Relaxed crystal structures

CsSrF3 (Pnma), relaxed in r2SCAN+rVV10:
{"group": "Pnma", "cell": {"a": 6.644, "b": 9.403, "c": 6.728}, "sites": [["Cs", "4c", 0.0066, 0.25, 0.4965], ["Sr", "4a", 0, 0, 0], ["F", "4c", 0.4963, 0.25, 0.557], ["F", "8d", 0.2403, 0.5305, 0.7406]]}

CsGaSi2O6 (I41/a), relaxed in r2SCAN+rVV10:
{"group": "I4_1/a", "origin": 2, "cell": {"a": 13.546, "c": 13.891}, "sites": [["Cs", "16f", 0.3648, 0.3541, 0.127], ["Si", "16f", 0.0664, 0.3898, 0.1637], ["Ga", "16f", 0.1759, 0.6042, 0.128], ["Si", "16f", 0.398, 0.6411, 0.0881], ["O", "16f", 0.1292, 0.2993, 0.1168], ["O", "16f", 0.1075, 0.4897, 0.1172], ["O", "16f", 0.1375, 0.6789, 0.2302], ["O", "16f", 0.1346, 0.6812, 0.0289], ["O", "16f", 0.3073, 0.5767, 0.1295], ["O", "16f", 0.4909, 0.6212, 0.1606]]}

CsScTi2O6 (C2/m), relaxed in r2SCAN+rVV10:
{"group": "C2/m", "cell": {"a": 4.891, "b": 16.955, "c": 7.202, "beta": 95.75}, "sites": [["Cs", "4i", 0.7039, 0, 0.2755], ["Sc", "4h", 0, 0.1887, 0.5], ["Ti", "8j", 0.3255, 0.1879, 0.1662], ["O", "4g", 0, 0.3747, 0], ["O", "8j", 0.1921, 0.1184, 0.322], ["O", "4g", 0, 0.2174, 0], ["O", "8j", 0.6565, 0.2214, 0.323]]}

CsAlTi2O6 (C2/m), relaxed in r2SCAN+rVV10:
{"group": "C2/m", "cell": {"a": 4.74, "b": 16.861, "c": 6.939, "beta": 95.23}, "sites": [["Cs", "4i", 0.7179, 0, 0.2894], ["Al", "4h", 0, 0.1972, 0.5], ["Ti", "8j", 0.3267, 0.1867, 0.173], ["O", "4g", 0, 0.378, 0], ["O", "8j", 0.1657, 0.1249, 0.3409], ["O", "4g", 0, 0.219, 0], ["O", "8j", 0.6652, 0.2205, 0.338]]}

Cs2MgTi5O12 (C2), relaxed in r2SCAN+rVV10:
{"group": "C2", "cell": {"a": 4.823, "b": 16.896, "c": 7.059, "beta": 95.45}, "sites": [["Cs", "4c", 0.7124, 0.002, 0.2829], ["Mg", "2b", 0, 0.1888, 0.5], ["Ti", "2b", 0, 0.8061, 0.5], ["Ti", "4c", 0.3256, 0.1857, 0.1734], ["Ti", "4c", 0.3278, 0.8102, 0.1676], ["O", "2a", 0, 0.3757, 0], ["O", "2a", 0, 0.6245, 0], ["O", "4c", 0.1885, 0.117, 0.3241], ["O", "4c", 0.1777, 0.8762, 0.3415], ["O", "2a", 0, 0.2204, 0], ["O", "2a", 0, 0.786, 0], ["O", "4c", 0.6585, 0.2216, 0.3279], ["O", "4c", 0.6686, 0.781, 0.3288]]}

CsAlTi2O6 (P-1), relaxed in r2SCAN+rVV10:
{"group": "P-1", "cell": {"a": 4.73, "b": 8.853, "c": 6.939, "alpha": 92.55, "beta": 95.17, "gamma": 73.24}, "sites": [["Cs", "2i", 0.6955, 0.009, 0.2745], ["Al", "2i", 0.1399, 0.3934, 0.1641], ["Ti", "2i", 0.8147, 0.3758, 0.4879], ["Ti", "2i", 0.4881, 0.3732, 0.8374], ["O", "2i", 0.3797, 0.2531, -0.0009], ["O", "2i", 0.0574, 0.2516, 0.3254], ["O", "2i", 0.7115, 0.2422, 0.655], ["O", "2i", 0.7894, 0.4404, -0.0046], ["O", "2i", 0.4468, 0.4384, 0.3298], ["O", "2i", 0.1096, 0.4419, 0.6707]]}

CsAlTi2O6 (Immm), relaxed in r2SCAN+rVV10:
{"group": "Immm", "cell": {"a": 3.761, "b": 17.009, "c": 8.723}, "sites": [["Cs", "4i", 0, 0, 0.2652], ["Al", "4h", 0, 0.3043, 0.5], ["Ti", "8l", 0, 0.3117, 0.1673], ["O", "4g", 0, 0.3807, 0], ["O", "8l", 0, 0.3721, 0.3352], ["O", "4g", 0, 0.2209, 0], ["O", "8l", 0, 0.2201, 0.3384]]}

CsAl2NbO6 (P-1), relaxed in r2SCAN:
{"group": "P-1", "cell": {"a": 4.708, "b": 8.921, "c": 6.959, "alpha": 89.18, "beta": 96.11, "gamma": 76.52}, "sites": [["Cs", "2i", 0.7276, -0.026, 0.2842], ["Nb", "2i", 0.1376, 0.3684, 0.1747], ["Al", "2i", 0.8003, 0.3887, 0.5152], ["Al", "2i", 0.4762, 0.3839, 0.8217], ["O", "2i", 0.3695, 0.2548, 0.003], ["O", "2i", 0.029, 0.2462, 0.3552], ["O", "2i", 0.6957, 0.2574, 0.6733], ["O", "2i", 0.7696, 0.4395, 0.0024], ["O", "2i", 0.4458, 0.4426, 0.3367], ["O", "2i", 0.1127, 0.4463, 0.6667]]}

CsAlTi2O6 (C2/c), relaxed in r2SCAN+rVV10:
{"group": "C2/c", "cell": {"a": 17.26, "b": 8.755, "c": 7.489, "beta": 102.54}, "sites": [["Cs", "4e", 0, 0.0638, 0.25], ["Cs", "4e", 0, 0.6396, 0.25], ["Al", "8f", 0.1962, 0.0002, 0.0981], ["Ti", "8f", 0.1871, 0.3307, 0.0943], ["Ti", "8f", 0.1868, 0.3314, 0.5924], ["O", "8f", 0.1258, 0.164, 0.0568], ["O", "8f", 0.126, 0.1637, 0.5689], ["O", "8f", 0.1198, 0.5003, 0.5599], ["O", "8f", 0.2201, 0.3375, 0.3599], ["O", "8f", 0.2202, 0.3389, 0.8602], ["O", "8f", 0.2202, 0.0016, 0.3601]]}

CsAlTi2O6 (P-1), relaxed in r2SCAN+rVV10:
{"group": "P-1", "cell": {"a": 8.85, "b": 8.744, "c": 7.492, "alpha": 90, "beta": 102.22, "gamma": 79.4}, "sites": [["Cs", "2i", 0.0099, 0.0727, 0.2522], ["Cs", "2i", -0.0179, 0.6289, 0.2449], ["Al", "2i", 0.393, 0.2698, 0.0996], ["Al", "2i", 0.3927, 0.27, 0.5969], ["Ti", "2i", 0.3745, 0.6047, 0.094], ["Ti", "2i", 0.3735, 0.6043, 0.593], ["Ti", "2i", 0.3766, 0.9409, 0.094], ["Ti", "2i", 0.376, 0.9412, 0.5942], ["O", "2i", 0.2553, 0.4592, 0.066], ["O", "2i", 0.2538, 0.4595, 0.5613], ["O", "2i", 0.2548, 0.1307, 0.0592], ["O", "2i", 0.2544, 0.1312, 0.5681], ["O", "2i", 0.2403, 0.799, 0.068], ["O", "2i", 0.2398, 0.7991, 0.5518], ["O", "2i", 0.4419, 0.2594, 0.3606], ["O", "2i", 0.441, 0.2614, 0.8601], ["O", "2i", 0.4419, 0.5985, 0.3606], ["O", "2i", 0.4394, 0.6001, 0.8597], ["O", "2i", 0.4406, 0.9242, 0.36], ["O", "2i", 0.4401, 0.9214, 0.8602]]}

CsAlTi2O6 (P-1), relaxed in r2SCAN+rVV10:
{"group": "P-1", "cell": {"a": 4.739, "b": 8.75, "c": 6.939, "alpha": 104.7, "beta": 95.19, "gamma": 93.85}, "sites": [["Cs", "2i", 0.7211, 0.0005, 0.2894], ["Al", "2i", 0.0678, 0.3939, 0.6318], ["Ti", "2i", 0.3932, 0.3733, 0.2982], ["Ti", "2i", 0.7265, 0.374, 0.9485], ["O", "2i", 0.5369, 0.2433, 0.0805], ["O", "2i", 0.2142, 0.2499, 0.4265], ["O", "2i", 0.8726, 0.2507, 0.7418], ["O", "2i", 0.0686, 0.4416, 0.1523], ["O", "2i", 0.7481, 0.4406, 0.4759], ["O", "2i", 0.4021, 0.4372, 0.8126]]}

CsAlTi2O6 (I41/a), relaxed in r2SCAN+rVV10:
{"group": "I4_1/a", "origin": 2, "cell": {"a": 14.053, "c": 14.766}, "sites": [["Cs", "16f", 0.3678, 0.3627, 0.1192], ["Ti", "16f", 0.0586, 0.3958, 0.1734], ["Al", "16f", 0.1656, 0.6124, 0.1329], ["Ti", "16f", 0.39, 0.6408, 0.0846], ["O", "16f", 0.1316, 0.3184, 0.1013], ["O", "16f", 0.0904, 0.5151, 0.1501], ["O", "16f", 0.1517, 0.6849, 0.2289], ["O", "16f", 0.1194, 0.6756, 0.0407], ["O", "16f", 0.2839, 0.578, 0.1166], ["O", "16f", 0.48, 0.6186, 0.172]]}
